Relaxed structures: Mg(OH)2 on In2Se3-tet

In the stack, the two sheets are strained by up to about 3% to share a cell.

The stack (H14In8Mg7O14Se12), relaxed in r2SCAN+rVV10:
55
Lattice="8.1594 0 0 -4.0797 7.0662 0 0 0 27.189" pbc="T T F"
Se -0.001 0.005 7.021
Se 4.079 0.004 7.023
Se -2.04 3.538 7.022
Se 2.039 3.537 7.022
In 2.039 1.181 8.316
In 6.119 1.182 8.317
In -0.001 4.715 8.317
In 4.079 4.715 8.317
Se -0.001 2.362 9.99
Se 4.079 2.362 9.986
Se -2.042 5.895 9.989
Se 2.04 5.895 9.989
In -0.007 2.361 12.504
In 4.079 2.367 12.499
In -2.04 5.897 12.503
In 2.047 5.892 12.503
Se 0.002 0.007 13.727
Se 4.084 0.01 13.705
Se -2.045 3.542 13.723
Se 2.038 3.534 13.717
H 6.724 0.511 16.191
H 1.476 1.52 16.188
H 4.392 2.532 16.188
H -0.861 3.542 16.196
H 2.057 4.543 16.199
H -3.191 5.56 16.189
H -0.271 6.571 16.206
O 1.475 1.511 17.147
O 4.387 2.52 17.148
O -3.186 5.547 17.148
O 6.717 0.504 17.15
O -0.85 3.529 17.155
O 2.058 4.546 17.158
O -0.277 6.554 17.165
Mg 0.313 0.154 18.198
Mg 3.227 1.162 18.198
Mg 6.141 2.173 18.198
Mg 0.897 3.183 18.198
Mg 3.809 4.193 18.198
Mg -1.435 5.2 18.199
Mg 1.477 6.212 18.199
O 4.974 0.84 19.24
O -0.271 1.847 19.238
O 2.643 2.856 19.238
O 5.555 3.866 19.237
O 0.311 4.875 19.243
O 3.225 5.887 19.239
O -2.023 6.895 19.24
H 4.972 0.849 20.199
H -0.273 1.856 20.197
H 2.641 2.866 20.197
H 5.554 3.875 20.197
H 0.309 4.884 20.202
H 3.224 5.896 20.198
H -2.024 6.905 20.199
